Relaxed structures: P4/mmm FePt(001) on Fm-3m NaBr(100)

5 cells of FePt(001) on 2 of NaBr(100), with [2-10] along [001]; the film is strained by −3.4% and −3.4% in the plane and +3.8% along its normal. The learned potential PET-MAD placed the film on the substrate, for up to three pairs of terminations. DFT then relaxed up to 6 Å on each side of the interface, with the rest of the substrate held and the rest of the film rigid, and the same atoms of each slab alone.

The interface (14 Br, 20 Fe, 14 Na and 20 Pt atoms), relaxed in r2SCAN+rVV10:
68
Lattice="4.165 4.165 0 -4.165 4.165 0 0 0 48" pbc="T T F"
Br -2.081 6.242 7.016
Br 2.084 6.242 7.016
Na -4.162 4.162 7.146
Na 0.003 4.162 7.146
Na -2.074 2.085 10.007
Br 0 4.162 10.045
Na -2.074 6.25 10.007
Br 0 8.327 10.045
Na 0 0 12.977
Br -2.083 2.083 12.977
Br 2.083 2.083 12.977
Na 0 4.165 12.977
Br 0 0 15.922
Na -2.082 2.082 15.922
Na 2.083 2.083 15.922
Br 0 4.165 15.922
Na 0 0 18.867
Br -2.082 2.082 18.867
Br 2.083 2.083 18.867
Na 0 4.165 18.867
Br -0.002 0.002 21.828
Na -2.084 2.085 21.771
Br -0.001 4.168 21.828
Na 2.082 2.084 21.879
Br -2.085 2.089 24.729
Na -0.001 0.007 24.778
Na -0.003 4.169 24.778
Br 2.081 2.088 24.877
Fe -2.078 2.101 27.516
Fe 0.367 1.211 27.744
Fe 1.194 3.822 27.746
Fe -1.192 4.543 27.744
Fe -0.354 7.154 27.747
Pt 2.087 2.101 29.512
Pt -0.417 2.924 29.61
Pt -2.902 3.762 29.611
Pt 2.91 4.604 29.608
Pt 0.425 5.442 29.61
Fe 0.436 1.263 31.528
Fe -2.079 2.1 31.543
Fe 1.249 3.751 31.528
Fe -1.24 4.616 31.529
Fe -0.429 7.104 31.528
Pt 2.086 2.101 33.451
Pt -0.413 2.934 33.451
Pt -2.912 3.767 33.451
Pt 2.919 4.6 33.451
Pt 0.42 5.433 33.451
Fe 0.42 1.268 35.375
Fe -2.079 2.101 35.375
Fe 1.253 3.767 35.375
Fe -1.246 4.6 35.375
Fe -0.413 7.099 35.375
Pt 2.086 2.101 37.299
Pt -0.413 2.934 37.299
Pt -2.912 3.767 37.299
Pt 2.919 4.6 37.299
Pt 0.42 5.433 37.299
Fe 0.42 1.268 39.223
Fe -2.079 2.101 39.223
Fe 1.253 3.767 39.223
Fe -1.246 4.6 39.223
Fe -0.413 7.099 39.223
Pt 2.086 2.101 41.147
Pt -0.413 2.934 41.147
Pt -2.912 3.767 41.147
Pt 2.919 4.6 41.147
Pt 0.42 5.433 41.147

The strained slab of P4/mmm FePt(001) alone (20 Fe and 20 Pt atoms), relaxed in r2SCAN+rVV10:
40
Lattice="4.165 4.165 0 -4.165 4.165 0 0 0 26.88" pbc="T T F"
Fe 0.411 1.291 6.717
Fe -2.088 2.124 6.717
Fe 1.244 3.79 6.717
Fe -1.255 4.623 6.717
Fe -0.422 7.122 6.717
Pt 2.077 2.124 8.617
Pt -0.422 2.957 8.617
Pt -2.921 3.79 8.617
Pt 2.91 4.623 8.617
Pt 0.411 5.456 8.617
Fe 0.411 1.291 10.556
Fe -2.088 2.124 10.556
Fe 1.244 3.79 10.556
Fe -1.255 4.623 10.556
Fe -0.422 7.122 10.556
Pt 2.077 2.124 12.478
Pt -0.422 2.957 12.478
Pt -2.921 3.79 12.478
Pt 2.91 4.623 12.478
Pt 0.411 5.456 12.478
Fe 0.411 1.291 14.402
Fe -2.088 2.124 14.402
Fe 1.244 3.79 14.402
Fe -1.255 4.623 14.402
Fe -0.422 7.122 14.402
Pt 2.077 2.124 16.326
Pt -0.422 2.957 16.326
Pt -2.921 3.79 16.326
Pt 2.91 4.623 16.326
Pt 0.411 5.456 16.326
Fe 0.411 1.291 18.25
Fe -2.088 2.124 18.25
Fe 1.244 3.79 18.25
Fe -1.255 4.623 18.25
Fe -0.422 7.122 18.25
Pt 2.077 2.124 20.175
Pt -0.422 2.957 20.175
Pt -2.921 3.79 20.175
Pt 2.91 4.623 20.175
Pt 0.411 5.456 20.175

The interface (14 Br, 20 Fe, 14 Na and 20 Pt atoms), relaxed in r2SCAN+rVV10:
68
Lattice="4.165 4.165 0 -4.165 4.165 0 0 0 48" pbc="T T F"
Br -2.081 6.242 6.977
Br 2.084 6.242 6.977
Na -4.162 4.162 7.107
Na 0.003 4.162 7.107
Na -2.074 2.085 9.968
Br 0 4.162 10.005
Na -2.074 6.25 9.968
Br 0 8.327 10.005
Na 0 0 12.938
Br -2.083 2.083 12.938
Br 2.083 2.083 12.938
Na 0 4.165 12.938
Br 0 0 15.883
Na -2.082 2.082 15.883
Na 2.083 2.083 15.883
Br 0 4.165 15.883
Na 0 0 18.828
Br -2.082 2.082 18.828
Br 2.083 2.083 18.828
Na 0 4.165 18.828
Na -2.083 6.237 21.734
Na 2.085 6.232 21.747
Br -0.001 4.155 21.77
Br 0.003 8.316 21.771
Br 2.078 2.085 24.627
Br -2.068 2.068 24.707
Na -0.001 4.173 24.722
Na 0.011 8.31 24.722
Pt 0.441 1.139 27.629
Pt 1.256 3.634 27.622
Pt -1.231 4.487 27.629
Pt 2.098 6.144 27.552
Pt -0.412 6.981 27.623
Fe -0.426 2.811 29.461
Fe -2.903 3.617 29.46
Fe 2.926 4.501 29.458
Fe 0.458 5.31 29.458
Fe -2.067 6.145 29.481
Pt 0.431 1.143 31.395
Pt 1.262 3.644 31.397
Pt -1.234 4.478 31.395
Pt 2.097 6.143 31.417
Pt -0.403 6.977 31.396
Fe -0.402 2.811 33.316
Fe -2.901 3.644 33.316
Fe 2.93 4.477 33.316
Fe 0.431 5.31 33.316
Fe -2.068 6.143 33.316
Pt 0.431 1.145 35.24
Pt 1.264 3.644 35.24
Pt -1.235 4.477 35.24
Pt 2.097 6.143 35.24
Pt -0.402 6.976 35.24
Fe -0.402 2.811 37.164
Fe -2.901 3.644 37.164
Fe 2.93 4.477 37.164
Fe 0.431 5.31 37.164
Fe -2.068 6.143 37.164
Pt 0.431 1.145 39.088
Pt 1.264 3.644 39.088
Pt -1.235 4.477 39.088
Pt 2.097 6.143 39.088
Pt -0.402 6.976 39.088
Fe -0.402 2.811 41.013
Fe -2.901 3.644 41.013
Fe 2.93 4.477 41.013
Fe 0.431 5.31 41.013
Fe -2.068 6.143 41.013

The strained slab of P4/mmm FePt(001) alone (20 Fe and 20 Pt atoms), relaxed in r2SCAN+rVV10:
40
Lattice="4.165 4.165 0 -4.165 4.165 0 0 0 26.88" pbc="T T F"
Pt 0.429 1.144 6.77
Pt 1.262 3.643 6.77
Pt -1.237 4.476 6.77
Pt 2.095 6.142 6.77
Pt -0.404 6.975 6.77
Fe -0.404 2.81 8.617
Fe -2.903 3.643 8.617
Fe 2.928 4.476 8.617
Fe 0.429 5.309 8.617
Fe -2.07 6.142 8.617
Pt 0.429 1.144 10.558
Pt 1.262 3.643 10.558
Pt -1.237 4.476 10.558
Pt 2.095 6.142 10.558
Pt -0.404 6.975 10.558
Fe -0.404 2.81 12.478
Fe -2.903 3.643 12.478
Fe 2.928 4.476 12.478
Fe 0.429 5.309 12.478
Fe -2.07 6.142 12.478
Pt 0.429 1.144 14.402
Pt 1.262 3.643 14.402
Pt -1.237 4.476 14.402
Pt 2.095 6.142 14.402
Pt -0.404 6.975 14.402
Fe -0.404 2.81 16.326
Fe -2.903 3.643 16.326
Fe 2.928 4.476 16.326
Fe 0.429 5.309 16.326
Fe -2.07 6.142 16.326
Pt 0.429 1.144 18.25
Pt 1.262 3.643 18.25
Pt -1.237 4.476 18.25
Pt 2.095 6.142 18.25
Pt -0.404 6.975 18.25
Fe -0.404 2.81 20.175
Fe -2.903 3.643 20.175
Fe 2.928 4.476 20.175
Fe 0.429 5.309 20.175
Fe -2.07 6.142 20.175
